Relaxed structures from a DFT study of Co(CH3NC(CH3)NCH2) adsorbed on Co/Si-terminated CoSi(100) precovered with 6.8 SiCl per nm²

They can include metastable forms and reference structures, such as a clean host or a free molecule. Learned potentials proposed many of the starting structures, and made any amorphous part.

A slab (C4Cl8Co49H8N2Si56, net moment 0.9 μB), relaxed in rev-vdW-DF2 with the first 48 atoms held:
127
Lattice="12.4992 0 0 -3.1248 9.3744 0 0 0 25" pbc="T T F"
Co 0 2.219 6
Co 6.25 2.219 6
Co 3.125 5.344 6
Co 9.374 5.344 6
Co 0 8.469 6
Co 6.25 8.469 6
Si 0.983 0 6.055
Si 7.232 0 6.055
Si 4.107 3.125 6.055
Si 10.357 3.125 6.055
Si 0.983 6.25 6.055
Si 7.232 6.25 6.055
Si 4.687 0.58 6.874
Si 10.937 0.58 6.874
Co 2.468 1.562 6.929
Co 8.718 1.562 6.929
Si 1.562 3.704 6.874
Si 7.812 3.704 6.874
Co -0.657 4.687 6.929
Co 5.593 4.687 6.929
Si -1.562 6.829 6.874
Si 4.687 6.829 6.874
Co 2.468 7.812 6.929
Co 8.718 7.812 6.929
Co 4.687 2.468 8.21
Co 10.937 2.468 8.21
Co 1.562 5.593 8.21
Co 7.812 5.593 8.21
Co -1.562 8.718 8.21
Co 4.687 8.718 8.21
Si 0.58 1.562 8.264
Si 6.829 1.562 8.264
Si 3.704 4.687 8.264
Si 9.954 4.687 8.264
Si 0.58 7.812 8.264
Si 6.829 7.812 8.264
Co 5.344 0 9.139
Co 11.594 0 9.139
Si 3.125 0.983 9.084
Si 9.374 0.983 9.084
Co 2.219 3.125 9.139
Co 8.469 3.125 9.139
Si 0 4.107 9.084
Si 6.25 4.107 9.084
Co -0.906 6.25 9.139
Co 5.344 6.25 9.139
Si 3.125 7.232 9.084
Si 9.374 7.232 9.084
Co -0.001 2.21 10.442
Co 6.235 2.217 10.402
Co 3.144 5.347 10.417
Co 9.39 5.34 10.41
Co 0.015 8.463 10.432
Si 4.096 3.141 10.475
Si 10.369 3.123 10.504
Si 0.994 6.255 10.489
Si 7.223 6.256 10.476
Co 6.237 8.457 10.453
Si 4.11 9.333 10.502
Si -2.139 9.368 10.48
Si 4.69 0.582 11.282
Si 10.953 0.571 11.319
Co 2.488 1.532 11.323
Co 8.761 1.529 11.32
Si 1.565 3.68 11.293
Si 7.811 3.704 11.267
Co 5.594 4.673 11.347
Si -1.554 6.833 11.274
Co 8.72 7.809 11.308
Co -0.655 4.699 11.389
Si 4.686 6.797 11.38
Co 2.502 7.807 11.361
Si 6.854 1.592 12.558
Co 1.577 5.56 12.579
Co 7.834 5.577 12.573
Co -1.492 8.67 12.631
Co 4.695 2.495 12.656
Co 10.98 2.482 12.715
Si 9.94 4.726 12.701
Si 0.567 1.487 12.753
Si 3.695 4.67 12.778
Si 0.681 7.759 12.816
Si 6.799 7.75 12.777
Co 4.669 8.677 12.775
Co 5.371 0.081 13.511
Si 9.437 0.832 13.475
Si 3.158 0.862 13.459
Co 2.18 2.956 13.502
Co 8.507 3.043 13.463
Si 9.369 7.135 13.455
Co 8.456 9.278 13.547
Si 0.113 4.041 13.579
Si 6.338 4.052 13.555
Co 5.386 6.094 13.598
Co -0.961 6.279 13.59
Si 3.036 7.17 13.673
Si 5.181 1.939 14.825
Co 7.574 7.176 14.787
Si 7.171 0.211 14.91
Si 10.251 3.066 14.882
Si -1 8.04 15
Si 7.43 2.587 15.318
H 2.728 5.341 15.344
Si 1.486 2.115 15.383
Si -1.361 5.112 15.382
N 4.708 6.139 15.363
C 3.267 6.306 15.408
Si 0.295 -0.001 15.565
N 6.75 6.5 16.348
H 2.906 6.871 16.274
Cl 0.533 8.165 16.439
C 5.453 6.187 16.471
Cl 10.431 1.853 16.581
Cl 4.216 2.15 16.677
Cl 4.231 8.963 16.912
Cl 1.172 3.264 17.108
Cl 7.544 3.204 17.295
H 8.622 6.564 17.292
Cl -1.346 5.516 17.415
C 7.562 6.514 17.563
H 3.78 5.688 17.746
Cl -3.017 9.177 17.672
C 4.861 5.853 17.811
H 5.319 4.919 18.174
H 7.412 5.619 18.181
H 7.332 7.41 18.163
H 5.062 6.638 18.553

A slab (C4Cl8Co49H8N2Si56), relaxed in rev-vdW-DF2 with the first 48 atoms held:
127
Lattice="12.4992 0 0 -3.1248 9.3744 0 0 0 25" pbc="T T F"
Co 0 2.219 6
Co 6.25 2.219 6
Co 3.125 5.344 6
Co 9.374 5.344 6
Co 0 8.469 6
Co 6.25 8.469 6
Si 0.983 0 6.055
Si 7.232 0 6.055
Si 4.107 3.125 6.055
Si 10.357 3.125 6.055
Si 0.983 6.25 6.055
Si 7.232 6.25 6.055
Si 4.687 0.58 6.874
Si 10.937 0.58 6.874
Co 2.468 1.562 6.929
Co 8.718 1.562 6.929
Si 1.562 3.704 6.874
Si 7.812 3.704 6.874
Co -0.657 4.687 6.929
Co 5.593 4.687 6.929
Si -1.562 6.829 6.874
Si 4.687 6.829 6.874
Co 2.468 7.812 6.929
Co 8.718 7.812 6.929
Co 4.687 2.468 8.21
Co 10.937 2.468 8.21
Co 1.562 5.593 8.21
Co 7.812 5.593 8.21
Co -1.562 8.718 8.21
Co 4.687 8.718 8.21
Si 0.58 1.562 8.264
Si 6.829 1.562 8.264
Si 3.704 4.687 8.264
Si 9.954 4.687 8.264
Si 0.58 7.812 8.264
Si 6.829 7.812 8.264
Co 5.344 0 9.139
Co 11.594 0 9.139
Si 3.125 0.983 9.084
Si 9.374 0.983 9.084
Co 2.219 3.125 9.139
Co 8.469 3.125 9.139
Si 0 4.107 9.084
Si 6.25 4.107 9.084
Co -0.906 6.25 9.139
Co 5.344 6.25 9.139
Si 3.125 7.232 9.084
Si 9.374 7.232 9.084
Co 6.221 2.216 10.413
Co 3.124 5.348 10.393
Co 9.351 5.333 10.399
Co 6.267 8.449 10.441
Co 0.012 8.503 10.414
Co 0.013 2.183 10.462
Si 4.09 3.1 10.497
Si 10.372 3.082 10.478
Si 0.984 6.285 10.454
Si 7.227 6.258 10.507
Si -2.14 9.37 10.491
Si 4.118 9.355 10.497
Si 10.948 0.524 11.345
Si 4.678 0.574 11.339
Co 8.721 1.532 11.348
Si 1.556 3.691 11.314
Si 7.822 3.698 11.276
Co -0.602 4.664 11.289
Co 5.617 4.666 11.336
Si -1.568 6.829 11.255
Si 4.715 6.821 11.301
Co 2.467 7.839 11.328
Co 2.471 1.562 11.445
Co 8.707 7.782 11.41
Si 9.986 4.701 12.536
Si 6.766 1.625 12.617
Si 3.64 4.741 12.551
Co 1.581 5.685 12.57
Co -1.538 8.668 12.577
Co 4.644 2.449 12.706
Co 10.923 2.436 12.652
Co 7.819 5.546 12.713
Co 4.738 8.661 12.67
Si 0.594 1.41 12.766
Si 0.574 7.864 12.792
Si 6.826 7.694 12.904
Co -0.886 6.174 13.419
Si 9.461 0.853 13.506
Co 8.44 3.055 13.539
Si 6.333 3.98 13.479
Si 0.106 4.174 13.503
Si 3.172 7.181 13.454
Co 2.299 3.264 13.613
Co 5.196 6.007 13.625
Si 9.494 7.119 13.627
Co 2.326 9.329 13.64
Si 3.184 0.888 13.744
Co 8.431 9.201 13.657
Si 7.413 0.779 14.726
Co 0.022 2.301 14.69
Si 10.48 3.519 14.739
Si 4.257 3.749 14.745
Si 8.659 5.056 14.902
Si 0.244 6.26 15.364
Si 1.838 8.058 15.449
Si 1.86 4.465 15.543
Si 3.84 6.084 15.527
C 2.433 0.751 15.565
N 1.018 0.976 15.551
N 8.5 9.063 15.607
H 6.679 8.021 15.752
H -0.473 9.117 15.957
C 0.203 0.12 16.238
H 2.981 1.485 16.177
C 7.474 8.403 16.404
Cl 5.026 2.926 16.509
Cl 10.907 2.662 16.661
Cl 7.756 0.897 16.77
Cl 7.764 4.957 16.793
H 7.886 7.555 16.969
Cl -0.895 6.254 17.145
H 7.026 9.115 17.116
Cl 4.646 6.531 17.387
Cl 1.858 3.701 17.505
Cl 1.86 8.655 17.453
C -2.644 9.197 17.679
H 9.728 8.135 17.924
H 1.495 0.137 17.951
H 12.268 0.401 18.295

A slab (C4Cl8Co49H8N2Si56), relaxed in rev-vdW-DF2 with the first 48 atoms held:
127
Lattice="12.4992 0 0 -3.1248 9.3744 0 0 0 25" pbc="T T F"
Co 0 2.219 6
Co 6.25 2.219 6
Co 3.125 5.344 6
Co 9.374 5.344 6
Co 0 8.469 6
Co 6.25 8.469 6
Si 0.983 0 6.055
Si 7.232 0 6.055
Si 4.107 3.125 6.055
Si 10.357 3.125 6.055
Si 0.983 6.25 6.055
Si 7.232 6.25 6.055
Si 4.687 0.58 6.874
Si 10.937 0.58 6.874
Co 2.468 1.562 6.929
Co 8.718 1.562 6.929
Si 1.562 3.704 6.874
Si 7.812 3.704 6.874
Co -0.657 4.687 6.929
Co 5.593 4.687 6.929
Si -1.562 6.829 6.874
Si 4.687 6.829 6.874
Co 2.468 7.812 6.929
Co 8.718 7.812 6.929
Co 4.687 2.468 8.21
Co 10.937 2.468 8.21
Co 1.562 5.593 8.21
Co 7.812 5.593 8.21
Co -1.562 8.718 8.21
Co 4.687 8.718 8.21
Si 0.58 1.562 8.264
Si 6.829 1.562 8.264
Si 3.704 4.687 8.264
Si 9.954 4.687 8.264
Si 0.58 7.812 8.264
Si 6.829 7.812 8.264
Co 5.344 0 9.139
Co 11.594 0 9.139
Si 3.125 0.983 9.084
Si 9.374 0.983 9.084
Co 2.219 3.125 9.139
Co 8.469 3.125 9.139
Si 0 4.107 9.084
Si 6.25 4.107 9.084
Co -0.906 6.25 9.139
Co 5.344 6.25 9.139
Si 3.125 7.232 9.084
Si 9.374 7.232 9.084
Co 0.02 2.189 10.439
Co 6.223 2.244 10.411
Co 9.347 5.33 10.426
Co 3.138 5.351 10.447
Co 6.264 8.448 10.442
Co 0.02 8.469 10.406
Si -2.134 9.356 10.449
Si 4.09 3.147 10.514
Si 10.373 3.106 10.466
Si 7.217 6.239 10.522
Si 0.989 6.259 10.475
Si 4.124 9.371 10.472
Si 10.96 0.532 11.309
Si 4.673 0.593 11.279
Co 2.495 1.514 11.348
Co 8.755 1.564 11.326
Si 1.577 3.691 11.301
Si 7.802 3.714 11.324
Co -0.616 4.679 11.306
Si -1.549 6.806 11.272
Si 4.708 6.843 11.305
Co 2.444 7.85 11.312
Co 5.608 4.696 11.423
Co 8.691 7.776 11.389
Si 6.824 1.586 12.539
Co -1.551 8.665 12.527
Co 10.94 2.419 12.619
Si 9.987 4.669 12.592
Co 4.699 8.745 12.636
Si 0.592 1.398 12.68
Co 4.655 2.388 12.678
Co 1.6 5.668 12.655
Si 3.691 4.667 12.829
Co 7.826 5.533 12.825
Si 0.58 7.963 12.784
Si 6.831 7.741 12.886
Si 3.147 7.199 13.346
Co 2.163 3.116 13.392
Si 0.085 4.058 13.438
Si 9.469 0.83 13.457
Co -0.846 6.196 13.539
Si 9.486 7.153 13.522
Co 8.56 3.033 13.625
Co 5.221 6.246 13.617
Si 3.103 0.905 13.693
Si 6.125 4.141 13.673
Co 8.451 9.195 13.662
Co 5.422 0.069 13.754
Co -0.023 2.166 14.637
Si 7.493 1.246 14.871
Si 5.371 2.252 14.888
Si 10.473 3.26 14.892
Si 1.019 6.182 14.875
Si 8.404 4.883 14.975
Si 10.602 5.676 15.391
C 2.413 0.637 15.494
N 1.022 0.991 15.572
Si 4.394 6.798 15.584
Si 2.256 8.054 15.583
N 8.552 9.006 15.632
H -0.551 8.947 15.741
H 6.752 7.95 15.763
H 3.019 1.249 16.173
C 0.209 0.13 16.272
Cl 1.532 4.671 16.307
C 7.587 8.242 16.413
Cl 4.541 2.799 16.73
Cl 7.871 0.601 16.831
Cl 7.529 4.643 16.845
H 8.04 7.322 16.815
Cl 10.622 2.443 16.86
H 7.19 8.836 17.248
Cl -1.502 6.117 17.385
Cl 4.746 6.301 17.576
Cl 1.709 8.521 17.556
C -2.634 9.295 17.729
H 1.565 0.02 17.925
H 9.518 8.326 18.102
H -0.026 0.718 18.29

A slab (Cl8Co48Si56), relaxed in rev-vdW-DF2 with the first 48 atoms held:
112
Lattice="12.4992 0 0 -3.1248 9.3744 0 0 0 25" pbc="T T F"
Co 0 2.219 6
Co 6.25 2.219 6
Co 3.125 5.344 6
Co 9.374 5.344 6
Co 0 8.469 6
Co 6.25 8.469 6
Si 0.983 0 6.055
Si 7.232 0 6.055
Si 4.107 3.125 6.055
Si 10.357 3.125 6.055
Si 0.983 6.25 6.055
Si 7.232 6.25 6.055
Si 4.687 0.58 6.874
Si 10.937 0.58 6.874
Co 2.468 1.562 6.929
Co 8.718 1.562 6.929
Si 1.562 3.704 6.874
Si 7.812 3.704 6.874
Co -0.657 4.687 6.929
Co 5.593 4.687 6.929
Si -1.562 6.829 6.874
Si 4.687 6.829 6.874
Co 2.468 7.812 6.929
Co 8.718 7.812 6.929
Co 4.687 2.468 8.21
Co 10.937 2.468 8.21
Co 1.562 5.593 8.21
Co 7.812 5.593 8.21
Co -1.562 8.718 8.21
Co 4.687 8.718 8.21
Si 0.58 1.562 8.264
Si 6.829 1.562 8.264
Si 3.704 4.687 8.264
Si 9.954 4.687 8.264
Si 0.58 7.812 8.264
Si 6.829 7.812 8.264
Co 5.344 0 9.139
Co 11.594 0 9.139
Si 3.125 0.983 9.084
Si 9.374 0.983 9.084
Co 2.219 3.125 9.139
Co 8.469 3.125 9.139
Si 0 4.107 9.084
Si 6.25 4.107 9.084
Co -0.906 6.25 9.139
Co 5.344 6.25 9.139
Si 3.125 7.232 9.084
Si 9.374 7.232 9.084
Co 0.005 2.222 10.445
Co 6.24 2.207 10.412
Co 3.139 5.341 10.424
Co 9.376 5.335 10.418
Co 0.017 8.464 10.422
Co 6.257 8.469 10.431
Si 0.988 -0.001 10.474
Si 4.096 3.141 10.483
Si 10.364 3.124 10.513
Si 0.989 6.241 10.5
Si 7.219 6.257 10.488
Si 4.124 9.355 10.491
Si 4.705 0.574 11.281
Si 10.963 0.577 11.318
Co 2.501 1.532 11.322
Co 8.774 1.535 11.332
Si 1.577 3.69 11.305
Si 7.801 3.696 11.289
Co 5.588 4.66 11.325
Si -1.566 6.825 11.276
Si 4.688 6.812 11.321
Co 2.499 7.809 11.328
Co 8.723 7.811 11.302
Co -0.669 4.699 11.403
Si 6.868 1.588 12.602
Co 1.579 5.558 12.623
Co 7.809 5.59 12.599
Co -1.471 8.674 12.586
Si 0.586 1.511 12.747
Co 4.689 2.471 12.659
Co 10.984 2.494 12.728
Si 9.91 4.727 12.733
Co 4.766 8.715 12.686
Si 0.686 7.746 12.795
Si 3.702 4.659 12.909
Si 6.889 7.759 12.875
Co 5.294 6.208 13.441
Co 5.429 0.031 13.516
Si 3.182 0.839 13.451
Si 9.496 0.821 13.486
Co 2.191 2.939 13.504
Co 8.454 3.038 13.522
Si 6.273 4.108 13.549
Si 3.158 7.148 13.495
Si 9.339 7.181 13.457
Co 8.553 9.283 13.515
Si 0.114 4.029 13.574
Co -0.987 6.28 13.601
Si 5.202 1.894 14.832
Si 10.232 3.049 14.895
Si 4.172 9.346 14.919
Si -0.893 8.019 15.017
Si 7.448 2.372 15.397
Si -1.399 5.116 15.389
Si 1.584 2.138 15.45
Si -2.747 9.371 15.514
Cl 0.67 7.984 16.419
Cl 4.482 8.06 16.547
Cl 10.43 1.847 16.594
Cl 4.023 2.025 16.622
Cl 1.071 3.35 17.08
Cl 7.477 3.216 17.296
Cl -1.603 5.58 17.385
Cl 9.202 8.813 17.464
